Relaxed structures from a DFT study of these cases:
- interstitial Cl in RhSi (P213)
- Cl on Si's site in RhSi (P213)
- off-center Cl on Rh's site in RhSi (P213)

They can include metastable forms and reference structures, such as a clean host or a free molecule. Learned potentials proposed many of the starting structures, and made any amorphous part.

A periodic cell (ClRh108Si108), relaxed in r2SCAN:
217
Lattice="14.0495 0 0 0 14.0495 0 0 0 14.0495" pbc="T T T"
Si 10.84 3.072 0.615
Rh 5.399 0.692 0.698
Rh 10.049 0.695 0.694
Si 1.681 3.14 0.672
Si 6.291 3.086 0.71
Rh 0.728 5.418 0.651
Rh 5.436 5.432 0.691
Rh 10.047 5.425 0.692
Si 1.615 7.78 0.736
Si 6.31 7.792 0.726
Si 10.963 7.768 0.73
Rh 0.716 10.084 0.713
Rh 5.406 10.095 0.71
Rh 10.084 10.081 0.723
Si 1.593 12.438 0.728
Si 6.28 12.445 0.737
Si 10.955 12.433 0.732
Rh 0.726 0.782 0.777
Rh 13.126 3.136 1.225
Si 12.415 5.447 1.528
Si 3.202 5.542 1.48
Si 7.735 0.725 1.587
Si 12.405 0.745 1.58
Si 3.075 0.768 1.622
Rh 4.041 3.007 1.586
Rh 8.61 3.041 1.593
Si 7.765 5.436 1.594
Rh 13.332 7.742 1.612
Rh 4.002 7.782 1.612
Rh 8.647 7.754 1.619
Si 3.088 10.122 1.6
Si 7.766 10.11 1.596
Si 12.45 10.105 1.598
Rh 3.962 12.426 1.628
Rh 8.625 12.419 1.612
Rh 13.33 12.427 1.628
Rh 2.022 4.309 2.946
Rh 10.918 3.937 2.984
Rh 1.634 8.669 3.04
Rh 10.946 13.288 3.039
Si 0.531 1.149 3.13
Si 5.408 1.59 3.083
Si 10.035 1.551 3.061
Rh 6.317 3.988 3.051
Si 5.446 6.321 3.103
Si 10.092 6.292 3.064
Si 0.785 6.363 3.115
Rh 11 8.634 3.054
Rh 6.328 8.663 3.058
Si 0.727 10.939 3.084
Si 10.088 10.95 3.075
Si 5.426 10.975 3.081
Rh 1.65 13.222 3.074
Rh 6.298 13.329 3.066
Cl 0.155 3.278 3.191
Si 8.616 3.935 3.938
Rh 12.442 6.31 3.926
Si 8.638 8.625 3.942
Si 13.328 8.642 3.932
Si 3.99 8.674 3.942
Si 3.946 13.308 3.949
Si 8.598 13.291 3.935
Rh 12.247 1.472 4.049
Rh 3.016 1.648 3.973
Rh 7.717 1.625 3.965
Si 4.066 3.914 3.985
Rh 7.767 6.304 3.972
Rh 3.084 10.967 3.986
Rh 7.742 10.986 3.964
Rh 12.415 10.961 3.967
Si 13.23 13.23 4.001
Rh 3.121 6.472 4.092
Si 12.686 4.091 4.466
Rh 9.99 0.641 5.443
Rh 0.732 0.683 5.443
Rh 5.388 0.712 5.398
Si 6.293 3.084 5.424
Rh 5.421 5.408 5.418
Rh 10.137 5.376 5.4
Si 6.306 7.777 5.431
Si 10.979 7.76 5.413
Rh 0.723 10.076 5.411
Rh 5.423 10.092 5.412
Rh 10.081 10.069 5.399
Si 6.285 12.443 5.43
Si 10.94 12.415 5.436
Si 10.849 2.926 5.526
Rh 0.765 5.416 5.47
Si 1.622 7.789 5.457
Si 1.611 12.409 5.458
Si 1.672 3.073 5.574
Si 3.088 0.728 6.291
Si 7.722 0.728 6.302
Si 12.441 0.691 6.346
Rh 3.999 3.046 6.338
Rh 8.607 3.068 6.315
Si 3.116 5.45 6.312
Si 7.782 5.423 6.282
Rh 8.672 7.727 6.302
Rh 13.334 7.752 6.307
Si 3.1 10.104 6.305
Si 7.77 10.095 6.286
Si 12.441 10.098 6.29
Rh 3.967 12.424 6.316
Rh 8.628 12.397 6.329
Rh 13.325 12.404 6.323
Rh 13.337 3.032 6.406
Si 12.458 5.515 6.427
Rh 4.024 7.779 6.374
Rh 10.998 8.647 7.739
Si 0.754 1.583 7.803
Si 5.423 1.594 7.778
Si 10.073 1.565 7.788
Rh 10.975 3.94 7.758
Rh 1.654 3.974 7.798
Rh 6.307 3.972 7.753
Si 0.766 6.301 7.784
Si 5.438 6.293 7.779
Si 10.104 6.284 7.765
Rh 1.622 8.657 7.755
Rh 6.337 8.661 7.756
Si 0.742 10.966 7.778
Si 5.427 10.967 7.773
Si 10.1 10.952 7.769
Rh 1.626 13.318 7.758
Rh 6.295 13.326 7.751
Rh 10.982 13.305 7.753
Rh 7.731 1.616 8.649
Si 3.96 3.946 8.649
Si 8.615 3.942 8.636
Rh 7.752 6.308 8.643
Si 3.95 8.646 8.645
Si 8.636 8.625 8.625
Si 13.316 8.643 8.635
Si 3.942 13.305 8.636
Si 8.609 13.294 8.632
Si 13.308 13.292 8.645
Rh 3.065 1.614 8.658
Rh 12.405 1.602 8.672
Si 13.303 3.943 8.669
Rh 3.069 6.318 8.666
Rh 12.423 6.329 8.675
Rh 3.059 10.996 8.658
Rh 7.742 10.984 8.656
Rh 12.423 10.984 8.656
Rh 0.722 0.706 10.089
Rh 5.397 0.709 10.085
Rh 10.065 0.691 10.081
Si 1.609 3.072 10.11
Si 6.284 3.079 10.101
Si 10.947 3.067 10.099
Rh 0.705 5.414 10.084
Rh 5.412 5.41 10.081
Rh 10.072 5.409 10.068
Si 1.609 7.775 10.109
Si 6.294 7.776 10.1
Si 10.961 7.776 10.109
Rh 0.724 10.091 10.091
Rh 5.397 10.095 10.087
Rh 10.083 10.082 10.083
Si 1.604 12.446 10.126
Si 6.279 12.442 10.111
Si 10.962 12.43 10.113
Si 3.079 0.734 10.972
Si 7.751 0.729 10.966
Si 12.441 0.699 10.951
Rh 13.329 3.047 10.982
Rh 3.981 3.052 10.987
Rh 8.635 3.051 10.975
Si 3.098 5.428 10.951
Si 7.767 5.429 10.96
Si 12.43 5.443 10.963
Rh 8.649 7.749 10.983
Rh 3.978 7.758 10.985
Rh 13.337 7.761 10.986
Si 3.082 10.115 10.973
Si 7.765 10.108 10.966
Si 12.449 10.109 10.974
Rh 3.952 12.433 11
Rh 8.635 12.418 10.987
Rh 13.335 12.416 10.999
Si 0.728 1.604 12.44
Si 5.422 1.595 12.442
Si 10.08 1.579 12.419
Rh 1.654 3.987 12.376
Rh 6.31 3.971 12.412
Rh 10.951 3.975 12.375
Si 0.754 6.31 12.419
Si 5.443 6.3 12.42
Si 10.094 6.302 12.428
Rh 1.631 8.662 12.421
Rh 6.313 8.666 12.412
Rh 10.983 8.666 12.417
Si 5.421 10.977 12.445
Si 10.096 10.967 12.449
Rh 6.301 13.322 12.419
Rh 10.967 13.304 12.417
Si 0.735 10.973 12.454
Rh 1.6 13.344 12.46
Si 13.293 4.037 13.157
Rh 12.392 1.54 13.253
Rh 3.055 1.613 13.31
Rh 7.729 1.616 13.313
Si 3.965 3.943 13.296
Si 8.609 3.95 13.286
Rh 3.078 6.34 13.29
Rh 7.742 6.326 13.31
Rh 12.411 6.346 13.29
Si 8.629 8.638 13.301
Si 13.312 8.643 13.301
Si 3.954 8.656 13.291
Rh 3.056 10.999 13.331
Rh 7.741 10.985 13.329
Rh 12.423 10.991 13.341
Si 3.936 13.311 13.316
Si 8.609 13.296 13.299
Si 13.302 13.308 13.323

A periodic cell (ClRh108Si108), relaxed in r2SCAN:
217
Lattice="14.0495 0 0 0 14.0495 0 0 0 14.0495" pbc="T T T"
Rh 0.594 5.431 0.557
Rh 5.496 5.43 0.64
Rh 5.425 0.657 0.667
Rh 10.067 0.706 0.713
Si 1.602 3.129 0.676
Si 6.328 3.079 0.707
Si 10.925 3.081 0.711
Rh 10.068 5.396 0.714
Si 1.588 7.782 0.703
Si 6.347 7.813 0.719
Si 10.967 7.763 0.742
Rh 0.705 10.094 0.705
Rh 5.429 10.11 0.695
Rh 10.092 10.078 0.731
Si 1.594 12.44 0.739
Si 6.299 12.439 0.74
Si 10.958 12.436 0.742
Rh 0.734 0.765 0.762
Si 3.331 5.673 1.352
Rh 13.187 3.067 1.527
Si 3.099 0.74 1.613
Si 7.748 0.722 1.588
Si 12.378 0.736 1.578
Rh 4.126 2.936 1.594
Rh 8.629 3.039 1.609
Si 7.791 5.439 1.602
Si 12.448 5.411 1.584
Rh 8.665 7.749 1.625
Rh 13.326 7.747 1.619
Rh 4.043 7.837 1.595
Si 3.081 10.133 1.586
Si 7.777 10.11 1.6
Si 12.449 10.101 1.604
Rh 3.969 12.41 1.628
Rh 8.644 12.417 1.623
Rh 13.318 12.437 1.633
Rh 2.102 4.444 2.581
Rh 6.333 4.014 3.046
Rh 1.637 8.675 3.011
Si 0.432 1.166 3.081
Si 5.438 1.568 3.089
Si 10.041 1.564 3.08
Rh 10.903 3.96 3.051
Si 0.787 6.349 3.081
Si 5.44 6.322 3.095
Si 10.099 6.286 3.089
Rh 11.002 8.613 3.073
Rh 6.334 8.671 3.059
Si 0.727 10.943 3.082
Si 10.095 10.941 3.083
Si 5.433 10.969 3.079
Rh 1.632 13.245 3.065
Rh 6.312 13.323 3.071
Rh 10.954 13.294 3.069
Cl 0.871 3.212 3.812
Si 4.007 3.944 3.896
Rh 12.473 6.263 3.949
Si 8.638 8.621 3.95
Si 13.324 8.619 3.94
Si 3.976 8.67 3.945
Si 3.972 13.266 3.944
Rh 3.156 1.479 3.957
Rh 7.722 1.621 3.968
Rh 12.291 1.554 4.015
Si 8.602 3.943 3.956
Rh 7.752 6.319 3.978
Rh 12.41 10.949 3.962
Rh 3.074 10.97 3.986
Rh 7.747 10.987 3.971
Si 13.223 13.216 4.012
Si 8.611 13.292 3.951
Rh 3.089 6.468 4.089
Si 12.874 3.943 4.251
Rh 10.024 0.678 5.439
Si 6.278 3.085 5.409
Rh 5.405 5.406 5.406
Rh 10.096 5.392 5.415
Si 10.972 7.742 5.425
Si 6.294 7.774 5.428
Rh 0.715 10.064 5.404
Rh 5.418 10.089 5.409
Rh 10.076 10.063 5.402
Si 6.295 12.437 5.435
Si 10.937 12.415 5.441
Rh 0.668 0.583 5.47
Rh 5.435 0.706 5.451
Si 10.875 3.012 5.51
Rh 0.726 5.498 5.546
Si 1.594 7.78 5.456
Si 1.603 12.382 5.461
Si 1.602 2.773 5.859
Si 3.105 0.671 6.289
Si 7.747 0.732 6.313
Si 12.393 0.685 6.34
Rh 3.922 3.075 6.259
Rh 8.607 3.062 6.322
Si 3.07 5.44 6.285
Si 7.76 5.421 6.284
Rh 8.656 7.728 6.314
Rh 13.282 7.777 6.319
Si 3.095 10.09 6.302
Si 7.768 10.094 6.29
Si 12.42 10.088 6.293
Rh 3.97 12.409 6.319
Rh 8.639 12.403 6.328
Rh 13.294 12.365 6.347
Rh 13.262 3.01 6.441
Si 12.444 5.447 6.354
Rh 4.016 7.766 6.368
Rh 6.271 3.952 7.731
Si 5.401 1.6 7.761
Si 10.073 1.584 7.795
Rh 1.618 3.974 7.83
Rh 10.952 3.956 7.779
Si 0.74 6.314 7.808
Si 5.421 6.283 7.766
Si 10.094 6.283 7.774
Rh 10.977 8.644 7.758
Rh 1.613 8.654 7.751
Rh 6.33 8.659 7.753
Si 10.093 10.949 7.776
Si 0.733 10.953 7.782
Si 5.427 10.962 7.774
Rh 1.614 13.295 7.78
Rh 6.302 13.317 7.756
Rh 10.967 13.309 7.765
Si 0.671 1.515 7.858
Rh 3.05 1.61 8.637
Si 3.944 3.936 8.634
Si 8.599 3.942 8.638
Rh 7.737 6.294 8.641
Si 3.943 8.641 8.635
Si 8.625 8.621 8.632
Si 13.297 8.636 8.637
Si 3.941 13.3 8.638
Si 8.607 13.299 8.64
Rh 7.721 1.623 8.657
Rh 12.386 1.586 8.709
Si 13.272 3.945 8.692
Rh 3.055 6.31 8.664
Rh 12.414 6.312 8.665
Rh 3.06 10.986 8.657
Rh 7.74 10.987 8.657
Rh 12.404 10.981 8.672
Si 13.292 13.279 8.659
Rh 0.721 0.702 10.125
Rh 5.386 0.711 10.077
Rh 10.061 0.696 10.093
Si 1.601 3.069 10.131
Si 6.279 3.075 10.095
Si 10.95 3.074 10.122
Rh 0.697 5.416 10.104
Rh 5.408 5.399 10.068
Rh 10.076 5.402 10.089
Si 1.604 7.774 10.105
Si 6.297 7.775 10.089
Si 10.959 7.768 10.112
Rh 0.712 10.089 10.087
Rh 5.401 10.096 10.083
Rh 10.076 10.082 10.088
Si 1.601 12.436 10.134
Si 6.279 12.443 10.108
Si 10.957 12.434 10.126
Si 3.097 5.423 10.942
Si 3.079 0.741 10.973
Si 7.753 0.734 10.965
Si 12.44 0.712 10.986
Rh 3.978 3.047 10.98
Rh 8.645 3.054 10.985
Rh 13.329 3.056 11.01
Si 7.768 5.424 10.956
Si 12.43 5.437 10.985
Rh 8.649 7.743 10.978
Rh 3.988 7.77 10.965
Rh 13.323 7.759 10.985
Si 3.083 10.119 10.964
Si 7.769 10.111 10.963
Si 12.442 10.11 10.98
Rh 3.952 12.434 10.996
Rh 8.645 12.418 10.992
Rh 13.331 12.417 11.011
Si 5.433 1.597 12.439
Si 10.096 1.589 12.438
Rh 1.672 3.978 12.4
Rh 6.33 3.966 12.399
Rh 10.981 3.954 12.42
Si 0.738 6.318 12.404
Si 5.471 6.306 12.386
Si 10.097 6.285 12.434
Rh 1.624 8.675 12.403
Rh 6.33 8.671 12.403
Rh 10.979 8.672 12.415
Si 5.433 10.985 12.435
Rh 6.318 13.321 12.403
Rh 10.975 13.318 12.43
Si 0.743 1.616 12.455
Si 0.733 10.979 12.453
Si 10.101 10.966 12.454
Rh 1.61 13.344 12.462
Rh 3.089 6.385 13.237
Rh 3.064 1.619 13.327
Rh 7.747 1.615 13.315
Rh 12.414 1.574 13.298
Si 3.98 3.93 13.292
Si 8.628 3.945 13.3
Si 13.276 3.935 13.295
Rh 7.768 6.33 13.304
Rh 12.365 6.358 13.308
Si 8.644 8.639 13.299
Si 13.304 8.635 13.3
Si 3.964 8.688 13.262
Rh 3.058 11.006 13.325
Rh 7.755 10.991 13.331
Rh 12.419 10.998 13.346
Si 3.941 13.309 13.312
Si 8.621 13.301 13.306
Si 13.308 13.314 13.332

A periodic cell (ClRh108Si107), relaxed in r2SCAN:
216
Lattice="14.0495 0 0 0 14.0495 0 0 0 14.0495" pbc="T T T"
Rh 0.715 0.71 0.656
Rh 5.423 0.708 0.701
Rh 10.077 0.713 0.704
Si 1.567 3.109 0.714
Si 6.286 3.081 0.738
Si 10.945 3.1 0.714
Rh 0.709 5.425 0.698
Rh 5.393 5.394 0.716
Rh 10.064 5.411 0.705
Si 1.599 7.771 0.742
Si 6.28 7.762 0.739
Si 10.958 7.77 0.735
Rh 0.717 10.083 0.72
Rh 5.396 10.079 0.713
Rh 10.081 10.085 0.714
Si 1.601 12.446 0.748
Si 6.294 12.44 0.734
Si 10.969 12.452 0.739
Rh 13.245 3.146 1.537
Si 3.137 0.703 1.559
Si 7.77 0.738 1.596
Si 12.422 0.775 1.574
Rh 3.968 3.047 1.622
Rh 8.648 3.058 1.616
Si 3.072 5.411 1.596
Si 7.756 5.424 1.6
Si 12.422 5.446 1.584
Rh 3.965 7.732 1.627
Rh 8.641 7.743 1.622
Rh 13.324 7.744 1.626
Si 3.082 10.093 1.602
Si 7.763 10.104 1.6
Si 12.445 10.105 1.602
Rh 3.971 12.415 1.621
Rh 8.65 12.422 1.622
Rh 13.33 12.423 1.636
Si 5.443 1.59 3.068
Si 10.103 1.602 3.071
Rh 1.631 4.027 3.057
Rh 6.308 3.963 3.059
Rh 10.966 3.985 3.051
Si 0.73 6.288 3.081
Si 5.418 6.281 3.084
Si 10.092 6.293 3.08
Rh 1.622 8.645 3.061
Rh 6.307 8.647 3.057
Rh 10.983 8.645 3.054
Si 0.726 10.948 3.093
Si 5.428 10.957 3.081
Si 10.1 10.962 3.078
Rh 1.619 13.242 3.119
Rh 6.314 13.323 3.059
Rh 10.985 13.328 3.056
Cl 0.83 1.512 3.172
Si 3.946 3.936 3.943
Si 8.621 3.942 3.941
Si 13.282 3.969 3.909
Si 3.948 8.616 3.943
Si 8.623 8.624 3.943
Si 13.304 8.621 3.945
Si 3.985 13.263 3.945
Si 8.627 13.306 3.941
Rh 3.149 1.564 3.96
Rh 7.746 1.622 3.964
Rh 12.364 1.626 3.973
Rh 3.056 6.308 3.979
Rh 7.734 6.309 3.968
Rh 12.412 6.315 3.97
Rh 3.074 10.977 3.973
Rh 7.742 10.989 3.966
Rh 12.409 10.968 3.975
Si 13.267 13.254 3.98
Rh 5.414 0.71 5.416
Rh 10.083 0.704 5.397
Si 6.298 3.081 5.424
Si 10.98 3.087 5.414
Rh 0.714 5.406 5.405
Rh 5.397 5.394 5.4
Rh 10.077 5.397 5.394
Si 1.6 7.764 5.427
Si 6.285 7.76 5.425
Si 10.963 7.765 5.425
Rh 0.718 10.077 5.409
Rh 5.402 10.075 5.403
Rh 10.075 10.077 5.402
Si 6.295 12.439 5.43
Si 10.961 12.439 5.427
Rh 0.777 0.723 5.49
Si 1.638 3.124 5.478
Si 1.604 12.406 5.47
Si 3.128 0.738 6.327
Si 7.775 0.74 6.289
Si 12.456 0.741 6.287
Rh 3.976 3.062 6.312
Rh 8.659 3.056 6.307
Rh 13.344 3.061 6.31
Si 3.085 5.43 6.294
Si 7.766 5.422 6.284
Si 12.447 5.422 6.281
Rh 3.969 7.741 6.311
Rh 8.65 7.736 6.31
Rh 13.33 7.741 6.311
Si 3.088 10.096 6.294
Si 7.764 10.104 6.288
Si 12.442 10.097 6.292
Rh 3.976 12.415 6.317
Rh 8.651 12.421 6.311
Rh 13.329 12.42 6.317
Rh 6.312 3.97 7.738
Rh 10.997 3.967 7.734
Rh 1.625 8.649 7.744
Rh 6.31 8.649 7.742
Rh 10.99 8.65 7.742
Rh 6.316 13.33 7.744
Rh 10.997 13.332 7.739
Si 0.751 1.615 7.784
Si 5.434 1.602 7.77
Si 10.11 1.6 7.759
Rh 1.634 3.982 7.765
Si 0.736 6.291 7.771
Si 5.424 6.286 7.767
Si 10.106 6.284 7.761
Si 0.74 10.963 7.775
Si 5.427 10.964 7.769
Si 10.105 10.966 7.765
Rh 1.631 13.317 7.756
Rh 7.744 1.626 8.649
Rh 12.428 1.624 8.65
Si 3.951 3.949 8.636
Si 8.629 3.944 8.622
Si 13.31 3.946 8.627
Rh 7.739 6.309 8.649
Rh 12.422 6.311 8.648
Si 3.946 8.627 8.629
Si 8.626 8.626 8.626
Si 13.308 8.628 8.628
Si 3.952 13.303 8.637
Si 8.631 13.308 8.626
Si 13.31 13.309 8.64
Rh 3.068 1.624 8.656
Rh 3.061 6.316 8.656
Rh 3.061 10.989 8.657
Rh 7.742 10.991 8.652
Rh 12.421 10.995 8.654
Rh 0.72 0.72 10.088
Rh 5.402 0.717 10.084
Rh 10.082 0.715 10.076
Si 1.604 3.087 10.111
Si 6.287 3.083 10.105
Si 10.967 3.083 10.098
Rh 0.713 5.408 10.088
Rh 5.401 5.401 10.083
Rh 10.078 5.403 10.073
Si 1.601 7.768 10.109
Si 6.284 7.765 10.107
Si 10.966 7.767 10.105
Rh 0.716 10.084 10.086
Rh 5.4 10.081 10.084
Rh 10.082 10.084 10.08
Si 1.601 12.444 10.116
Si 6.287 12.445 10.106
Si 10.969 12.449 10.107
Si 3.086 0.742 10.969
Si 7.767 0.741 10.965
Si 12.45 0.742 10.962
Rh 3.969 3.061 10.992
Rh 8.648 3.061 10.983
Rh 13.334 3.067 10.989
Si 3.083 5.428 10.968
Si 7.763 5.425 10.966
Si 12.443 5.433 10.963
Rh 3.968 7.742 10.996
Rh 8.648 7.743 10.99
Rh 13.33 7.75 10.989
Si 3.083 10.106 10.973
Si 7.765 10.107 10.968
Si 12.447 10.111 10.971
Rh 3.97 12.422 10.992
Rh 8.655 12.423 10.991
Rh 13.335 12.426 11.001
Si 0.74 1.612 12.445
Si 5.43 1.605 12.442
Si 10.099 1.603 12.434
Rh 1.628 3.979 12.418
Rh 6.307 3.969 12.422
Rh 10.98 3.978 12.405
Si 0.738 6.299 12.44
Si 5.419 6.285 12.449
Si 10.098 6.293 12.44
Rh 1.627 8.657 12.424
Rh 6.308 8.652 12.423
Rh 10.989 8.66 12.419
Si 5.425 10.967 12.447
Si 10.107 10.972 12.448
Rh 1.637 13.335 12.424
Rh 6.314 13.33 12.416
Rh 10.994 13.338 12.418
Si 0.742 10.973 12.452
Rh 3.063 1.627 13.327
Rh 7.746 1.629 13.325
Rh 12.406 1.632 13.308
Si 3.939 3.944 13.311
Si 8.622 3.949 13.3
Si 13.292 3.969 13.287
Rh 3.053 6.315 13.336
Rh 7.731 6.313 13.33
Rh 12.413 6.327 13.322
Si 3.943 8.625 13.311
Si 8.624 8.628 13.308
Si 13.308 8.635 13.309
Rh 3.059 10.994 13.338
Rh 7.741 10.99 13.332
Rh 12.424 10.998 13.339
Si 3.953 13.306 13.303
Si 8.626 13.308 13.304
Si 13.304 13.319 13.322

A periodic cell (ClRh107Si108), relaxed in r2SCAN:
216
Lattice="14.0495 0 0 0 14.0495 0 0 0 14.0495" pbc="T T T"
Si 1.348 3.083 0.599
Rh 5.381 0.744 0.734
Rh 10.095 0.713 0.721
Si 10.965 3.082 0.736
Rh 0.696 5.417 0.721
Rh 10.085 5.402 0.722
Rh 5.495 5.506 0.729
Si 1.579 7.809 0.72
Si 6.324 7.794 0.742
Si 10.971 7.771 0.743
Rh 0.713 10.094 0.725
Rh 5.42 10.088 0.707
Rh 10.085 10.082 0.717
Si 1.616 12.442 0.74
Si 6.299 12.445 0.737
Si 10.975 12.448 0.743
Rh 0.779 0.745 0.754
Si 6.376 3.026 0.801
Cl 3.548 3.477 1.206
Si 7.785 0.735 1.617
Si 12.454 0.734 1.607
Rh 13.276 3.064 1.633
Si 7.775 5.436 1.608
Si 12.423 5.439 1.61
Si 2.941 5.677 1.6
Rh 8.659 7.743 1.628
Rh 13.329 7.746 1.628
Rh 3.975 7.798 1.619
Si 3.078 10.11 1.602
Si 7.771 10.11 1.606
Si 12.446 10.116 1.607
Rh 3.992 12.391 1.631
Rh 8.661 12.42 1.632
Rh 13.348 12.448 1.619
Si 3.143 0.649 1.657
Rh 8.683 3.052 1.65
Si 5.375 1.65 3.034
Rh 6.281 3.949 3.039
Rh 6.315 13.342 3.044
Si 0.765 1.616 3.085
Si 10.114 1.596 3.096
Rh 10.986 3.977 3.078
Si 0.711 6.286 3.114
Si 5.426 6.26 3.067
Si 10.101 6.29 3.094
Rh 1.625 8.634 3.071
Rh 6.317 8.649 3.063
Rh 10.993 8.655 3.063
Si 0.742 10.957 3.084
Si 5.437 10.96 3.088
Si 10.109 10.969 3.085
Rh 1.625 13.302 3.079
Rh 10.998 13.332 3.061
Rh 1.518 3.955 3.154
Rh 3.076 1.644 3.939
Rh 3.095 6.246 3.938
Si 3.948 8.62 3.949
Si 8.628 8.626 3.948
Si 3.959 13.289 3.948
Si 8.621 13.316 3.946
Si 13.313 13.312 3.948
Rh 7.733 1.64 3.974
Rh 12.425 1.62 3.975
Si 3.998 3.882 4.035
Si 8.629 3.946 3.957
Si 13.281 3.941 3.983
Rh 7.738 6.296 3.975
Rh 12.416 6.31 3.981
Si 13.306 8.629 3.952
Rh 3.062 10.979 3.97
Rh 7.741 10.994 3.971
Rh 12.431 10.994 3.962
Rh 0.729 0.708 5.396
Rh 5.385 0.709 5.391
Rh 10.08 0.712 5.399
Si 1.588 3.075 5.434
Si 6.29 3.066 5.444
Si 10.964 3.078 5.429
Rh 0.713 5.44 5.443
Rh 5.42 5.4 5.43
Rh 10.081 5.404 5.413
Si 1.605 7.755 5.417
Si 6.289 7.761 5.421
Si 10.964 7.769 5.427
Rh 0.716 10.078 5.399
Rh 5.402 10.076 5.401
Rh 10.083 10.085 5.4
Si 1.608 12.437 5.43
Si 10.969 12.446 5.423
Si 6.287 12.453 5.417
Si 3.079 0.726 6.287
Si 7.759 0.737 6.28
Si 12.448 0.735 6.286
Rh 3.973 3.033 6.341
Rh 8.654 3.051 6.319
Rh 13.331 3.056 6.317
Si 3.082 5.409 6.291
Si 7.772 5.417 6.296
Si 12.443 5.429 6.301
Rh 3.96 7.726 6.285
Rh 8.648 7.743 6.31
Rh 13.323 7.747 6.317
Si 3.085 10.099 6.285
Si 7.765 10.106 6.287
Si 12.445 10.109 6.284
Rh 3.974 12.413 6.312
Rh 8.65 12.424 6.308
Rh 13.331 12.423 6.307
Rh 1.623 3.962 7.744
Rh 10.992 3.966 7.743
Rh 6.304 8.644 7.739
Rh 1.632 8.651 7.735
Rh 10.988 8.652 7.742
Rh 1.621 13.32 7.739
Rh 6.313 13.333 7.739
Rh 10.989 13.333 7.741
Si 0.735 1.589 7.76
Si 5.429 1.587 7.772
Si 10.105 1.598 7.767
Rh 6.311 3.962 7.753
Si 0.738 6.298 7.775
Si 5.426 6.283 7.775
Si 10.102 6.287 7.77
Si 0.738 10.963 7.76
Si 5.427 10.965 7.763
Si 10.105 10.969 7.764
Rh 3.048 1.605 8.644
Si 3.943 3.947 8.623
Si 8.626 3.94 8.634
Si 13.303 3.941 8.63
Rh 3.066 6.311 8.639
Si 3.948 8.628 8.616
Si 8.625 8.629 8.624
Si 13.306 8.63 8.623
Rh 7.741 10.992 8.647
Rh 12.422 10.99 8.646
Si 3.947 13.303 8.623
Si 8.628 13.309 8.627
Si 13.305 13.305 8.622
Rh 7.743 1.622 8.657
Rh 12.419 1.62 8.651
Rh 7.741 6.308 8.655
Rh 12.418 6.314 8.658
Rh 3.059 10.989 8.651
Rh 0.714 0.702 10.074
Rh 5.405 0.708 10.084
Rh 10.08 0.721 10.089
Si 1.585 3.073 10.081
Si 6.291 3.077 10.113
Si 10.958 3.077 10.105
Rh 0.711 5.406 10.078
Rh 5.413 5.4 10.099
Rh 10.077 5.393 10.082
Si 1.603 7.771 10.097
Si 6.293 7.769 10.104
Si 10.964 7.768 10.103
Rh 0.711 10.075 10.077
Rh 5.405 10.081 10.077
Rh 10.084 10.086 10.081
Si 1.596 12.432 10.101
Si 6.29 12.447 10.107
Si 10.965 12.449 10.103
Si 3.084 0.701 10.939
Rh 3.961 3.05 10.935
Si 3.062 5.446 10.923
Si 7.762 0.735 10.972
Si 12.445 0.732 10.964
Rh 8.626 3.064 11.006
Rh 13.328 3.055 10.987
Si 7.758 5.42 10.978
Si 12.439 5.422 10.961
Rh 3.97 7.745 10.987
Rh 13.329 7.745 10.987
Rh 8.658 7.752 10.986
Si 3.084 10.103 10.962
Si 7.769 10.11 10.963
Si 12.444 10.11 10.965
Rh 3.969 12.415 10.989
Rh 8.651 12.426 10.99
Rh 13.327 12.416 10.981
Si 0.739 1.569 12.419
Si 10.117 1.599 12.45
Rh 1.608 3.962 12.404
Rh 10.98 3.958 12.421
Si 0.726 6.299 12.434
Si 5.456 6.314 12.447
Si 10.116 6.287 12.435
Rh 1.618 8.655 12.419
Rh 6.323 8.658 12.422
Rh 11 8.656 12.419
Si 0.727 10.958 12.446
Si 5.435 10.973 12.442
Si 10.111 10.972 12.446
Rh 1.584 13.29 12.421
Rh 6.316 13.336 12.437
Rh 10.996 13.334 12.424
Si 5.408 1.598 12.473
Rh 6.28 3.93 12.487
Si 3.942 4.084 13.056
Rh 3.07 1.529 13.226
Rh 7.772 1.604 13.333
Rh 12.441 1.612 13.333
Si 8.632 3.943 13.324
Si 13.265 3.963 13.287
Rh 3.063 6.329 13.316
Rh 7.785 6.311 13.292
Rh 12.419 6.313 13.326
Si 8.642 8.632 13.304
Si 13.303 8.635 13.311
Si 3.952 8.651 13.293
Rh 3.063 10.989 13.331
Rh 7.755 10.993 13.329
Rh 12.424 10.997 13.34
Si 3.95 13.299 13.296
Si 8.638 13.302 13.316
Si 13.319 13.316 13.313
